Relaxed crystal structures

CuZn2AlPo4 (I-42m), relaxed in r2SCAN+rVV10:
{"group": "I-42m", "cell": {"a": 6.264, "c": 12.474}, "sites": [["Zn", "4d", 0, 0.5, 0.25], ["Cu", "2a", 0, 0, 0], ["Al", "2b", 0, 0, 0.5], ["Po", "8i", 0.2443, 0.2443, 0.1229]]}

Cu2ZnTiTe4 (I-42m), relaxed in r2SCAN+rVV10:
{"group": "I-42m", "cell": {"a": 6.031, "c": 11.91}, "sites": [["Cu", "4d", 0, 0.5, 0.25], ["Zn", "2a", 0, 0, 0], ["Ti", "2b", 0, 0, 0.5], ["Te", "8i", 0.2509, 0.2509, 0.1304]]}

CuZn2GaTe4 (I-42m), relaxed in r2SCANh:
{"group": "I-42m", "cell": {"a": 6.075, "c": 12.088}, "sites": [["Zn", "4d", 0, 0.5, 0.25], ["Cu", "2a", 0, 0, 0], ["Ga", "2b", 0, 0, 0.5], ["Te", "8i", 0.2466, 0.2466, 0.1228]]}
